Relaxed surfaces of ZrGa4 (P4/mmm)

Miller indices refer to the conventional cell with roughly a = 4.0 Å, c = 10.8 Å. A slab's termination, or an adsorbate's site, needn't be the most stable one. Unless it was free, the lattice is the bulk crystal's, which may come from another functional.

A (112) slab (40 Ga and 10 Zr atoms), relaxed in r2SCAN with the first 14 atoms held:
50
Lattice="5.7191 0 0 0 12.203 0 0 0 26.2612" pbc="T T F"
Ga 1.43 8.603 11.183
Ga 4.289 8.603 11.183
Ga 1.43 5.082 12.552
Ga 4.289 5.082 12.552
Zr 2.86 2.484 12.792
Ga 0 2.703 12.909
Ga 1.43 0.071 13.131
Ga 4.289 0.071 13.131
Ga 2.86 9.641 13.352
Zr 0 9.86 13.469
Ga 1.43 7.263 13.709
Ga 4.289 7.263 13.709
Ga 1.43 3.742 15.078
Ga 4.289 3.742 15.078
Ga 0 5.367 7.583
Ga 1.448 2.794 7.831
Ga 4.271 2.794 7.831
Ga 1.511 7.731 7.777
Ga 4.208 7.731 7.777
Zr 2.86 5.259 7.968
Ga 2.86 0.344 8.075
Ga 1.425 10.178 8.403
Ga 4.294 10.178 8.403
Zr 0 0.424 8.503
Ga 1.37 6.368 10.106
Ga 4.349 6.368 10.106
Zr 0 3.864 10.345
Ga 2.86 3.908 10.331
Ga 1.456 1.445 10.576
Ga 4.263 1.445 10.576
Ga 0 10.951 10.783
Zr 2.86 11.194 10.965
Zr 0 1.15 15.296
Ga 2.86 1.394 15.478
Ga 1.404 10.9 15.686
Ga 4.315 10.9 15.686
Ga 0 8.437 15.93
Zr 2.86 8.481 15.916
Ga 1.49 5.977 16.156
Ga 4.23 5.977 16.156
Zr 2.86 11.921 17.758
Ga 1.434 2.167 17.858
Ga 4.285 2.167 17.858
Ga 0 12.001 18.186
Zr 0 7.086 18.293
Ga 1.412 9.55 18.43
Ga 4.307 9.55 18.43
Ga 1.349 4.613 18.484
Ga 4.37 4.613 18.484
Ga 2.86 6.977 18.678

A (001) slab (8 Ga and 2 Zr atoms), relaxed in r2SCAN:
10
Lattice="4.044 0 0 0 4.044 0 0 0 23.3114" pbc="T T F"
Ga 2.022 0 7.357
Ga 0 2.022 7.357
Ga 2.022 2.022 9.455
Zr 0 0 9.678
Ga 2.022 0 11.656
Ga 0 2.022 11.656
Zr 0 0 13.633
Ga 2.022 2.022 13.856
Ga 2.022 0 15.955
Ga 0 2.022 15.955

A (113) slab (40 Ga and 10 Zr atoms), relaxed in r2SCAN with the first 10 atoms held:
50
Lattice="5.7191 0 0 2.8596 13.7768 0 0 0 24.6504" pbc="T T F"
Ga 4.289 10.291 11.975
Ga 7.149 10.291 11.975
Ga 5.719 12.695 12.061
Zr 2.86 12.889 12.215
Ga 1.43 1.546 12.325
Ga 4.289 1.546 12.325
Zr 2.86 3.981 12.435
Ga 5.719 4.175 12.59
Ga 1.43 6.579 12.675
Ga 4.289 6.579 12.675
Ga 1.562 0.322 7.372
Ga 4.157 0.322 7.372
Ga 2.86 2.798 7.475
Ga 1.434 5.188 7.618
Ga 4.285 5.188 7.618
Zr 5.719 2.717 7.821
Ga 5.719 7.726 7.783
Zr 2.86 7.572 8.166
Ga 4.212 10.016 8.31
Ga 7.226 10.016 8.31
Ga 4.315 12.184 9.584
Ga 7.124 12.184 9.584
Ga 5.719 0.745 9.819
Zr 2.86 0.924 10.053
Ga 1.447 3.399 10.056
Ga 4.272 3.399 10.056
Ga 2.86 5.837 10.276
Zr 5.719 5.812 10.29
Ga 4.336 8.329 10.458
Ga 7.102 8.329 10.458
Ga 4.336 8.541 14.192
Ga 7.102 8.541 14.192
Ga 2.86 11.033 14.375
Zr 5.719 11.058 14.36
Zr 5.719 2.169 14.597
Ga 4.272 13.471 14.595
Ga 7.166 13.471 14.595
Ga 2.86 2.348 14.832
Ga 1.405 4.686 15.067
Ga 4.315 4.686 15.067
Ga 1.507 6.854 16.34
Ga 4.212 6.854 16.34
Zr 2.86 9.298 16.485
Zr 2.86 0.376 16.829
Ga 5.719 9.144 16.867
Ga 4.285 11.682 17.032
Ga 7.153 11.682 17.032
Ga 5.719 0.295 17.175
Ga 1.297 2.771 17.278
Ga 4.422 2.771 17.278

A (114) slab (48 Ga and 12 Zr atoms), relaxed in r2SCAN with the first 24 atoms held:
60
Lattice="5.7191 0 0 0 15.7175 0 0 0 26.9322" pbc="T T F"
Ga 1.43 11.361 11.422
Ga 4.289 11.361 11.422
Ga 1.43 7.587 11.587
Ga 4.289 7.587 11.587
Ga 2.86 13.728 11.849
Zr 0 13.899 12.03
Ga 1.43 0.575 12.485
Ga 4.289 0.575 12.485
Zr 2.86 2.969 12.941
Ga 0 3.139 13.122
Ga 1.43 9.28 13.384
Ga 4.289 9.28 13.384
Ga 1.43 5.506 13.549
Ga 4.289 5.506 13.549
Ga 0 11.647 13.811
Zr 2.86 11.818 13.991
Ga 1.43 14.212 14.447
Ga 4.289 14.212 14.447
Zr 0 0.888 14.902
Ga 2.86 1.058 15.083
Ga 1.43 7.199 15.345
Ga 4.289 7.199 15.345
Ga 1.43 3.425 15.51
Ga 4.289 3.425 15.51
Ga 1.539 0.03 7.45
Ga 4.18 0.03 7.45
Ga 2.86 2.465 7.867
Zr 0 2.35 8.218
Ga 1.435 4.828 8.338
Ga 4.284 4.828 8.338
Ga 0 7.319 8.871
Zr 2.86 7.115 9.208
Ga 1.384 13.438 9.359
Ga 4.335 13.438 9.359
Ga 1.5 9.542 9.668
Ga 4.219 9.542 9.668
Ga 0 0.168 9.971
Zr 2.86 0.268 10.149
Ga 1.444 2.716 10.514
Ga 4.275 2.716 10.514
Zr 0 5.091 11.084
Ga 2.86 5.116 11.078
Zr 0 9.696 15.848
Ga 2.86 9.671 15.855
Ga 1.444 12.07 16.418
Ga 4.275 12.07 16.418
Zr 2.86 14.519 16.784
Ga 0 14.619 16.961
Ga 1.5 5.245 17.264
Ga 4.219 5.245 17.264
Ga 1.384 1.348 17.573
Ga 4.335 1.348 17.573
Zr 2.86 7.672 17.724
Ga 0 7.468 18.061
Ga 1.435 9.959 18.594
Ga 4.284 9.959 18.594
Zr 0 12.437 18.715
Ga 2.86 12.322 19.065
Ga 1.539 14.756 19.482
Ga 4.18 14.756 19.482

A (100) slab (24 Ga and 6 Zr atoms), relaxed in r2SCAN with the first 10 atoms held:
30
Lattice="4.044 0 0 0 10.7799 0 0 0 25.1101" pbc="T T F"
Ga 0 1.234 11.544
Ga 2.022 3.168 11.544
Ga 0 5.39 11.544
Ga 2.022 7.612 11.544
Ga 0 9.546 11.544
Ga 2.022 1.234 13.566
Zr 0 3.416 13.566
Ga 2.022 5.39 13.566
Zr 0 7.363 13.566
Ga 2.022 9.546 13.566
Ga 0 5.39 7.192
Ga 2.022 3.13 7.265
Ga 2.022 7.65 7.265
Ga 0 1.314 7.489
Ga 0 9.466 7.489
Ga 2.022 5.39 9.206
Ga 2.022 1.276 9.465
Ga 2.022 9.504 9.465
Zr 0 3.401 9.594
Zr 0 7.379 9.594
Ga 2.022 3.216 15.587
Ga 0 5.39 15.616
Ga 2.022 7.564 15.587
Ga 0 1.232 15.733
Ga 0 9.548 15.733
Zr 0 3.41 17.508
Zr 0 7.37 17.508
Ga 2.022 1.319 17.718
Ga 2.022 9.461 17.718
Ga 2.022 5.39 17.826

A (115) slab (48 Ga and 12 Zr atoms), relaxed in r2SCAN with the first 24 atoms held:
60
Lattice="5.7191 0 0 2.8596 17.9062 0 0 0 26.801" pbc="T T F"
Zr 5.719 4.433 11.533
Ga 5.719 15.247 11.627
Ga 2.86 4.582 11.731
Zr 2.86 15.396 11.825
Ga 1.43 6.888 12.415
Ga 4.289 6.888 12.415
Ga 4.289 17.726 12.54
Ga 7.149 17.726 12.54
Ga 4.289 10.658 12.665
Ga 7.149 10.658 12.665
Zr 2.86 2.15 13.255
Ga 2.86 12.964 13.348
Ga 5.719 2.299 13.453
Zr 5.719 13.113 13.546
Ga 1.43 4.605 14.136
Ga 4.289 4.605 14.136
Ga 4.289 15.443 14.261
Ga 7.149 15.443 14.261
Ga 1.43 8.374 14.386
Ga 4.289 8.374 14.386
Zr 2.86 17.773 14.976
Ga 5.719 10.68 15.07
Ga 2.86 0.016 15.174
Zr 2.86 10.83 15.268
Ga 4.375 17.66 7.474
Ga 7.065 17.66 7.476
Ga 2.861 2.161 8.117
Zr 5.72 2.035 8.491
Ga 1.458 4.477 8.862
Ga 4.262 4.477 8.861
Ga 4.242 15.253 9.128
Ga 7.196 15.255 9.129
Ga 5.721 6.934 9.671
Zr 2.861 6.678 9.985
Ga 2.86 17.607 10.017
Zr 5.72 17.671 10.185
Ga 1.511 9.029 10.734
Ga 4.218 9.027 10.735
Ga 1.463 2.157 10.806
Ga 4.255 2.158 10.806
Ga 4.277 12.877 10.817
Ga 7.162 12.878 10.817
Ga 1.417 2.385 15.984
Ga 4.302 2.386 15.984
Ga 4.323 13.105 15.995
Ga 7.115 13.105 15.995
Ga 1.349 6.233 16.067
Ga 4.36 6.235 16.066
Zr 5.718 15.498 16.616
Zr 5.718 8.585 16.816
Ga 2.859 15.562 16.784
Ga 2.858 8.328 17.13
Ga 1.383 0.008 17.672
Ga 4.337 0.01 17.673
Ga 4.316 10.786 17.94
Ga 7.121 10.785 17.939
Zr 2.859 13.228 18.31
Ga 5.718 13.102 18.684
Ga 4.373 15.509 19.325
Ga 7.063 15.509 19.327

A (312) slab (72 Ga and 18 Zr atoms), relaxed in r2SCAN with the first 30 atoms held:
90
Lattice="12.203 0 0 -5.3607 11.6106 0 0 0 25.5242" pbc="T T F"
Ga 7.762 2.88 11.233
Ga 5.082 8.685 11.233
Zr 6.505 0.186 11.351
Ga 4.044 6.093 11.409
Ga 2.751 3.383 11.518
Ga 0.071 9.188 11.518
Ga 1.459 0.673 11.627
Zr -1.003 6.58 11.684
Ga 9.943 3.886 11.803
Ga 7.263 9.692 11.803
Ga 6.422 5.078 12.477
Ga 3.742 10.883 12.477
Zr 2.484 8.19 12.596
Ga 5.384 2.486 12.653
Ga 1.411 5.581 12.762
Ga -1.269 11.387 12.762
Zr 0.338 2.973 12.929
Ga -2.562 8.677 12.871
Ga 11.283 0.28 13.047
Ga 8.603 6.085 13.047
Ga 7.762 1.471 13.721
Ga 5.082 7.276 13.721
Zr 3.824 4.583 13.84
Ga 1.363 10.489 13.897
Ga 2.751 1.974 14.006
Ga 0.071 7.78 14.006
Ga -1.222 5.07 14.116
Zr -3.683 10.977 14.173
Ga 9.943 2.478 14.291
Ga 7.263 8.283 14.291
Ga 5.607 5.446 7.697
Ga 4.174 2.293 7.799
Ga -0.606 3.302 7.836
Ga 6.655 7.793 7.808
Ga 1.381 8.498 7.758
Ga -3.325 9.06 7.83
Ga -2.444 11.506 7.759
Zr 2.687 11.006 7.906
Ga 10.74 0.878 8.134
Zr 0.495 5.784 8.111
Ga 3.051 4.711 8.453
Ga 5.24 9.891 8.501
Ga 6.666 1.68 8.557
Ga 0.018 10.626 8.791
Ga 7.724 4.414 8.883
Zr 3.872 7.456 8.909
Ga -1.133 7.96 8.871
Ga -2.144 5.299 9.087
Zr 1.69 2.191 9.218
Ga -4.72 11.069 9.204
Ga 8.993 0.776 10.115
Zr 5.223 3.776 10.142
Ga 6.388 6.502 10.144
Ga 2.622 9.636 10.199
Ga 4.111 1.151 10.256
Ga 1.456 6.986 10.285
Ga 0.168 4.295 10.397
Ga 8.701 7.463 10.408
Zr -2.325 10.152 10.519
Ga 11.305 1.745 10.644
Ga 3.72 9.418 14.881
Zr 5.146 1.011 15.005
Ga 6.323 3.7 15.117
Ga 2.654 6.868 15.128
Ga 1.366 4.177 15.24
Ga 0.199 1.526 15.325
Ga -1.289 10.012 15.268
Ga 8.637 4.661 15.38
Zr -2.402 7.387 15.382
Ga 6.032 10.387 15.409
Ga 7.542 0.094 16.32
Zr 1.132 8.972 16.306
Ga 4.966 5.864 16.437
Zr -1.05 3.707 16.615
Ga 7.301 6.749 16.641
Ga 2.804 0.537 16.733
Ga 3.955 3.203 16.653
Ga 9.785 1.272 17.023
Ga -3.845 9.482 16.967
Ga -0.229 6.451 17.071
Zr 2.327 5.379 17.413
Ga 4.285 10.284 17.39
Zr 0.135 0.157 17.618
Ga 6.146 2.103 17.694
Ga 8.37 3.369 17.716
Ga 3.427 7.861 17.689
Ga -1.352 8.87 17.725
Ga 1.441 2.664 17.766
Ga 9.418 5.717 17.828
Ga -0.095 11.268 17.766

A (212) slab (48 Ga and 12 Zr atoms), relaxed in r2SCAN with the first 23 atoms held:
60
Lattice="9.0427 0 0 1.8085 11.3705 0 0 0 25.2156" pbc="T T F"
Ga 8.138 1.131 10.857
Ga 1.809 3.759 10.929
Zr 9.043 6.116 11.092
Ga 7.234 8.274 11.322
Zr 5.426 10.433 11.551
Ga 1.809 1.419 11.714
Ga 4.521 4.047 11.786
Ga 2.713 6.168 12.029
Ga 9.947 8.562 12.179
Ga 8.138 10.956 12.33
Ga 4.521 1.706 12.572
Ga 7.234 4.334 12.644
Zr 5.426 6.691 12.807
Ga 3.617 8.85 13.036
Zr 1.809 11.008 13.266
Ga 7.234 1.994 13.429
Ga 0.904 4.622 13.501
Ga 8.138 6.743 13.743
Ga 6.33 9.137 13.894
Ga 2.713 0.161 14.044
Ga 0.904 2.282 14.286
Ga 3.617 4.91 14.358
Zr 1.809 7.266 14.522
Ga 5.492 7.093 7.81
Zr 7.236 4.862 7.934
Ga 1.806 11.233 8.031
Ga 7.414 1.832 8.336
Ga 0.94 5.02 8.32
Zr 3.603 9.195 8.284
Ga 2.768 2.877 8.645
Ga 8.077 7.444 8.552
Ga 6.389 9.625 8.677
Ga 2.628 0.408 8.878
Ga 5.301 3.202 9.059
Ga 1.654 7.539 9.272
Zr 3.623 5.471 9.425
Ga 5.276 0.699 9.833
Zr 9.036 9.846 9.852
Ga 8.291 3.565 10.152
Ga 6.323 5.735 10.309
Ga 4.543 7.955 10.463
Ga 2.701 10.359 10.623
Ga 9.009 9.46 14.702
Zr 5.433 0.269 14.897
Ga 3.758 2.566 15.312
Ga 6.216 5.317 15.414
Ga 4.47 7.386 15.657
Ga 6.417 2.836 15.796
Ga 2.659 9.669 15.923
Ga 8.05 0.554 16.116
Zr 7.2 7.885 16.119
Ga 8.914 5.636 16.354
Ga 5.249 9.849 16.547
Zr 1.839 0.849 16.57
Ga 8.977 3.06 16.675
Ga 2.543 5.671 16.719
Ga 9.766 8.305 17.086
Ga 2.43 3.33 17.538
Ga 7.965 10.326 17.471
Ga 4.281 0.584 17.92

A (313) slab (72 Ga and 18 Zr atoms), relaxed in r2SCAN with the first 33 atoms held:
90
Lattice="11.5135 0 0 -1.4204 12.7092 0 0 0 26.8595" pbc="T T F"
Ga 9.828 0.455 11.942
Ga 9.118 6.81 11.942
Ga -0.585 8.942 11.988
Zr 0.358 2.614 12.071
Ga 2.206 4.75 12.131
Ga 1.495 11.105 12.131
Zr 4.053 6.887 12.19
Ga 4.996 0.558 12.273
Ga 6.807 2.691 12.319
Ga 6.097 9.046 12.319
Ga 9.118 2.949 13.147
Ga 8.408 9.304 13.147
Ga 10.929 5.082 13.193
Ga 2.206 0.89 13.335
Ga 1.495 7.245 13.335
Zr -1.063 11.462 13.276
Zr 4.053 3.027 13.395
Ga 6.097 5.185 13.524
Ga 3.575 9.407 13.478
Ga 5.386 11.54 13.524
Ga 10.929 1.221 14.398
Ga 8.408 5.443 14.352
Ga 7.698 11.798 14.352
Ga 1.495 3.384 14.54
Zr 10.451 7.602 14.481
Ga 0.785 9.739 14.54
Zr 2.633 11.875 14.6
Ga 6.097 1.325 14.729
Ga 3.575 5.547 14.683
Ga 5.386 7.679 14.729
Ga 8.408 1.583 15.557
Ga 7.698 7.938 15.557
Ga 9.508 10.07 15.603
Ga 7.786 11.98 8.2
Ga -1.247 12.08 8.17
Ga 3.664 3.727 8.45
Zr 1.971 1.457 8.626
Ga 5.202 12.25 8.686
Zr 5.596 5.73 8.858
Ga 8.278 1.597 9.128
Ga 10.802 1.81 9.25
Ga 8.545 6.336 9.322
Ga 10.217 8.279 9.314
Ga 1.044 4.068 9.363
Ga 2.476 12.343 9.387
Ga 2.9 6.075 9.519
Ga 4.969 8.297 9.627
Ga 7.547 3.952 9.733
Zr 0.433 10.37 9.745
Zr 5.536 1.961 9.851
Ga 6.658 10.413 10.025
Ga 9.171 10.624 10.413
Ga 10.022 4.22 10.54
Ga 2.346 8.519 10.555
Ga 0.89 0.102 10.811
Ga 2.96 2.286 10.948
Zr 0.369 6.457 10.877
Zr 4.071 10.712 11.027
Ga 4.873 4.412 11.089
Ga 7.487 0.147 11.224
Ga 6.702 6.648 11.236
Zr 10.42 3.727 15.624
Ga 0.778 5.85 15.687
Ga 0.02 12.239 15.735
Zr 2.619 8.057 15.808
Ga 4.622 10.366 15.942
Ga 3.634 1.658 16.018
Ga 5.35 3.754 16.094
Ga 6.99 10.434 16.808
Zr 8.957 12.595 16.804
Zr 2.576 4.053 16.911
Ga 7.733 4.089 16.855
Ga 9.649 6.101 17.112
Ga 0.14 8.296 17.24
Ga 2.011 10.498 17.25
Ga 4.518 6.084 17.409
Ga 3.706 12.629 17.464
Ga 7.641 0.121 17.679
Ga 0.39 2.187 17.709
Ga 7.021 6.567 17.817
Zr 8.963 8.682 17.931
Ga 4.205 8.726 18.016
Zr 2.392 0.285 18.104
Ga 9.17 2.32 18.082
Ga 1.888 6.48 18.121
Ga 0.042 4.69 18.19
Ga -0.569 10.679 18.247
Ga 6.471 8.926 19.01
Ga 8.455 11.036 19.34
Ga 0.064 0.179 19.662

A (313) slab (72 Ga and 18 Zr atoms), relaxed in r2SCAN:
90
Lattice="11.5135 0 0 -1.4204 12.7092 0 0 0 25.0156" pbc="T T F"
Ga 3.169 4.352 6.768
Ga 0.222 11.016 7.472
Ga 2.592 6.716 7.553
Ga 5.103 2.582 7.666
Zr 3.39 0.344 7.765
Ga 4.465 8.557 7.776
Ga 6.713 11.146 7.925
Zr 7.031 4.608 8.075
Ga 9.414 5.905 8.074
Ga 9.707 0.486 8.328
Ga 4.023 11.216 8.327
Ga 0.655 0.627 8.453
Ga 0.074 7.065 8.467
Ga 2.284 2.803 8.667
Ga 6.492 7.206 8.773
Zr 1.932 9.249 8.824
Ga 9.04 2.928 8.938
Zr 6.985 0.823 9.034
Ga 4.492 5.065 8.957
Ga 8.211 9.425 9.22
Ga -0.848 9.462 9.402
Ga -0.137 3.167 9.795
Ga 0.994 11.697 9.975
Ga 4.402 1.152 10.113
Zr 1.891 5.283 10.091
Ga 3.723 7.459 10.145
Zr 5.559 9.618 10.22
Ga 6.387 3.254 10.337
Ga 8.207 5.43 10.534
Ga 7.493 11.788 10.521
Ga 10.681 5.65 10.856
Ga 0.898 7.825 11.048
Ga 9.941 12.03 10.951
Ga 2.963 10.012 11.245
Zr 1.815 1.479 11.274
Ga 3.68 3.594 11.323
Ga 4.942 12.149 11.434
Zr 5.544 5.724 11.505
Ga 7.489 7.873 11.494
Ga 8.206 1.571 11.586
Ga 9.852 8.249 12.098
Ga 10.59 1.799 12.191
Ga 0.884 3.95 12.367
Zr 0.352 10.328 12.358
Ga 2.916 6.116 12.508
Ga 2.206 12.471 12.508
Ga 4.948 8.283 12.649
Zr 5.479 1.905 12.657
Ga 6.755 10.434 12.824
Ga 7.493 3.984 12.918
Ga 9.139 10.661 13.43
Ga 9.856 4.36 13.521
Zr 0.288 6.509 13.51
Ga 0.89 0.084 13.581
Ga 2.152 8.639 13.693
Zr 4.017 10.754 13.742
Ga 2.869 2.221 13.771
Ga 4.934 4.407 13.967
Ga 7.405 0.203 14.064
Ga 6.665 6.583 14.16
Ga 9.852 0.445 14.495
Ga 9.138 6.803 14.482
Ga -0.555 8.979 14.679
Zr 0.273 2.615 14.796
Ga 2.108 4.774 14.87
Zr 3.941 6.95 14.925
Ga 1.429 11.081 14.902
Ga 4.838 0.535 15.04
Ga 5.969 9.066 15.221
Ga 6.68 2.771 15.613
Ga 9.134 2.808 15.796
Zr -1.153 11.41 15.982
Ga 1.339 7.168 16.058
Ga 8.306 9.305 16.078
Zr 3.9 2.984 16.192
Ga 10.853 5.027 16.243
Ga 3.548 9.43 16.348
Ga 5.758 5.168 16.549
Ga 5.177 11.606 16.562
Ga 1.809 1.017 16.689
Ga 7.639 11.747 16.688
Ga 7.931 6.328 16.941
Zr 10.314 7.625 16.94
Ga 10.632 1.087 17.091
Ga 1.367 3.676 17.24
Zr 2.441 11.889 17.25
Ga 0.729 9.651 17.35
Ga 5.609 1.217 17.544
Ga 3.239 5.517 17.463
Ga 2.663 7.881 18.248

A (310) slab (64 Ga and 16 Zr atoms), relaxed in r2SCAN:
80
Lattice="10.7799 0 0 0 12.7884 0 0 0 25.2307" pbc="T T F"
Ga 7.738 6.557 7.367
Zr 7.275 12.628 7.664
Ga 9.274 4.603 7.936
Ga 9.323 10.835 7.913
Ga 5.162 10.895 8.182
Ga 7.496 2.546 8.34
Ga 5.271 4.095 8.262
Ga 0.795 9.786 8.329
Ga 0.95 4.378 8.528
Ga 3.015 2.605 8.585
Ga 5.321 6.823 8.845
Zr 7.22 8.907 8.774
Zr 3.33 8.878 9.004
Ga 9.502 0.512 9.159
Ga 5.171 0.693 9.212
Ga 1.166 6.993 9.286
Ga 9.424 7.073 9.321
Ga 1.184 0.852 9.523
Ga 3.107 11.553 9.86
Zr 7.297 5.036 10.11
Zr 3.287 5.167 10.1
Ga 7.46 11.449 10.065
Ga 9.47 3.132 10.412
Ga 9.48 9.586 10.465
Ga 5.302 3.162 10.747
Ga 5.349 9.53 10.726
Ga 1.21 3.171 10.915
Ga 1.2 9.617 10.976
Zr 7.359 1.265 11.264
Ga 7.451 7.648 11.28
Zr 3.347 1.262 11.373
Ga 3.219 7.651 11.43
Ga 9.529 5.715 11.777
Ga 9.537 12.233 11.811
Ga 5.344 5.828 11.938
Ga 5.362 12.124 11.872
Ga 1.22 5.76 12.08
Ga 1.236 12.112 12.103
Ga 7.515 3.811 12.585
Ga 3.265 3.862 12.646
Zr 3.385 10.234 12.639
Zr 7.395 10.227 12.592
Ga 9.544 8.349 13.127
Ga 9.56 1.913 13.15
Ga 5.436 1.845 13.293
Ga 1.243 8.229 13.42
Ga 5.418 8.338 13.358
Ga 1.251 1.958 13.454
Ga 7.561 0.022 13.801
Zr 7.433 6.411 13.858
Ga 3.329 0.025 13.951
Zr 3.421 6.408 13.966
Ga 9.57 4.502 14.315
Ga 9.58 10.844 14.254
Ga 5.478 4.511 14.483
Ga 5.431 10.932 14.505
Ga 1.31 4.541 14.818
Ga 1.3 10.875 14.766
Zr 7.493 2.506 15.131
Zr 3.482 2.637 15.121
Ga 3.32 9.012 15.166
Ga 7.673 8.908 15.371
Ga 9.596 6.821 15.708
Ga 1.356 0.6 15.91
Ga 9.613 0.68 15.945
Ga 5.609 6.98 16.019
Ga 1.278 7.161 16.071
Zr 7.45 11.583 16.226
Ga 5.459 0.85 16.386
Zr 3.559 11.555 16.457
Ga 7.765 5.068 16.646
Ga 9.83 3.295 16.703
Ga 3.284 5.127 16.891
Ga 9.985 10.675 16.902
Ga 5.509 3.578 16.968
Ga 5.618 9.567 17.049
Ga 1.505 3.07 17.295
Ga 1.457 9.627 17.318
Zr 3.505 7.833 17.566
Ga 3.042 1.116 17.864

A (311) slab (72 Ga and 18 Zr atoms), relaxed in r2SCAN with the first 32 atoms held:
90
Lattice="11.5135 0 0 4.2613 12.0575 0 0 0 26.4294" pbc="T T F"
Ga 5.047 0.251 11.31
Ga 7.177 6.28 11.31
Zr 4.619 5.149 11.712
Ga 6.518 11.26 11.683
Ga 11.068 4.905 11.799
Ga 13.199 10.933 11.799
Ga 1.866 4.088 12.09
Ga 3.996 10.117 12.09
Zr 8.315 3.843 12.177
Ga 10.678 9.79 12.206
Ga 5.757 2.713 12.58
Ga 7.887 8.741 12.58
Zr 3.199 1.582 12.982
Ga 5.097 7.693 12.953
Ga 9.648 1.338 13.069
Ga 11.778 7.366 13.069
Zr 6.894 0.276 13.447
Ga 0.445 0.521 13.36
Ga 2.576 6.55 13.36
Ga 9.257 6.223 13.476
Ga 6.467 5.174 13.85
Ga 8.598 11.203 13.85
Ga 3.677 4.126 14.223
Ga 10.358 3.799 14.339
Ga 12.489 9.828 14.339
Zr 6.04 10.073 14.252
Ga 1.156 2.982 14.63
Ga 3.286 9.011 14.63
Ga 7.837 2.656 14.746
Zr 9.735 8.767 14.717
Ga 5.047 1.607 15.12
Ga 7.177 7.636 15.12
Ga 6.234 10.254 7.534
Ga 8.734 9.362 7.853
Ga 11.094 2.54 8.107
Ga 2.087 2.642 8.097
Zr 4.599 3.677 8.074
Ga 11.1 8.292 8.132
Ga 4.272 8.766 8.107
Ga 13.406 9.515 8.321
Ga 5.832 1.252 8.598
Zr 8.416 2.398 8.574
Ga 7.77 7.1 8.707
Ga 5.153 6.335 8.8
Ga 13.931 12.019 9.05
Zr 3.275 0.161 9.197
Ga 9.264 4.939 9.334
Ga 11.792 6.098 9.296
Ga 2.574 5.103 9.372
Ga 4.764 11.192 9.536
Zr 11.208 10.931 9.64
Ga 6.54 3.897 9.95
Ga 8.615 9.901 10.298
Ga 3.737 2.716 10.446
Zr 6.033 8.711 10.506
Ga 1.196 1.614 10.644
Ga 3.342 7.626 10.622
Ga 12.467 8.434 10.631
Ga 10.341 2.498 10.681
Ga 7.767 1.272 10.945
Zr 9.775 7.401 10.937
Ga 2.301 0.566 15.488
Zr 4.587 6.522 15.474
Ga 8.933 0.235 15.77
Ga 13.398 5.426 15.758
Ga 11.037 6.303 15.791
Ga 4.026 11.36 15.777
Zr 8.34 5.227 15.899
Ga 10.667 11.164 15.986
Ga 7.86 10.08 16.365
Zr 3.141 2.946 16.732
Ga 9.574 2.677 16.93
Ga 5.717 4.249 17.01
Ga 14.043 7.762 17.031
Ga 5.085 8.937 17.062
Zr 6.859 1.673 17.198
Ga 11.759 8.772 17.185
Ga 11.966 1.891 17.394
Ga 9.179 7.564 17.562
Ga 4.283 0.584 17.739
Ga 6.541 6.667 17.792
Zr 6.002 11.436 17.904
Ga 12.573 4.422 18.109
Ga 3.47 5.528 18.13
Ga 10.124 5.063 18.211
Ga 12.262 11.26 18.34
Ga 14.787 11.455 18.34
Zr 9.7 10.217 18.36
Ga 7.937 3.792 18.768
Ga 7.17 8.968 18.87

A (311) slab (72 Ga and 18 Zr atoms), relaxed in r2SCAN with the first 30 atoms held:
90
Lattice="11.5135 0 0 4.2613 12.0575 0 0 0 26.0561" pbc="T T F"
Zr 4.619 5.149 11.339
Ga 6.518 11.26 11.31
Ga 11.068 4.905 11.426
Ga 13.199 10.933 11.426
Ga 1.866 4.088 11.717
Ga 3.996 10.117 11.717
Zr 8.315 3.843 11.804
Ga 10.678 9.79 11.833
Ga 5.757 2.713 12.206
Ga 7.887 8.741 12.206
Zr 3.199 1.582 12.609
Ga 5.097 7.693 12.58
Ga 9.648 1.338 12.696
Ga 11.778 7.366 12.696
Ga 0.445 0.521 12.987
Ga 2.576 6.55 12.987
Zr 6.894 0.276 13.074
Ga 9.257 6.223 13.103
Ga 6.467 5.174 13.476
Ga 8.598 11.203 13.476
Ga 3.677 4.126 13.85
Zr 6.04 10.073 13.879
Ga 10.358 3.799 13.966
Ga 12.489 9.828 13.966
Ga 1.156 2.982 14.257
Zr 9.735 8.767 14.344
Ga 3.286 9.011 14.257
Ga 7.837 2.656 14.373
Ga 5.047 1.607 14.746
Ga 7.177 7.636 14.746
Ga 6.559 10.01 7.348
Ga 11.094 2.505 7.71
Ga 2.076 2.7 7.728
Zr 4.59 3.694 7.715
Ga 10.839 8.381 7.948
Ga 4.267 8.802 7.875
Ga 13.345 9.502 7.998
Ga 7.869 7.356 8.085
Zr 8.43 2.401 8.203
Ga 5.834 1.28 8.264
Ga 5.227 6.315 8.477
Ga 13.956 12.019 8.671
Zr 3.249 0.217 8.85
Ga 9.224 4.965 8.951
Ga 2.591 5.146 8.977
Ga 11.803 6.14 9.045
Ga 4.822 11.202 9.098
Ga 8.643 9.727 9.25
Zr 11.251 10.966 9.306
Ga 6.526 3.851 9.591
Ga 3.728 2.734 10.088
Zr 6.028 8.697 10.182
Ga 1.175 1.62 10.289
Ga 10.341 2.521 10.293
Ga 3.336 7.609 10.273
Ga 12.475 8.468 10.312
Ga 7.776 1.29 10.586
Zr 9.764 7.397 10.594
Ga 7.198 6.246 10.752
Ga 5.064 0.194 10.904
Ga 2.302 0.58 15.126
Zr 4.566 6.523 15.119
Ga 8.922 0.225 15.392
Ga 13.405 5.407 15.43
Ga 11.073 6.363 15.39
Ga 4.027 11.377 15.378
Zr 8.348 5.237 15.523
Ga 10.648 11.169 15.612
Ga 5.77 4.122 15.931
Ga 7.864 10.107 15.983
Zr 3.131 2.956 16.387
Ga 9.546 2.7 16.669
Ga 14.023 7.739 16.704
Ga 5.05 8.97 16.663
Zr 6.845 1.659 16.822
Ga 11.744 8.79 16.798
Ga 11.958 1.912 17.068
Ga 9.203 7.602 17.162
Ga 6.458 6.516 17.528
Zr 6.016 11.446 17.537
Ga 4.267 0.69 17.62
Ga 12.615 4.493 17.816
Ga 10.153 5.14 17.807
Ga 3.575 5.545 17.874
Ga 14.78 11.428 17.931
Zr 9.67 10.262 17.996
Ga 12.253 11.24 17.966
Ga 7.736 4.057 18.21
Ga 5.174 3.468 18.422
Ga 7.14 8.92 18.442
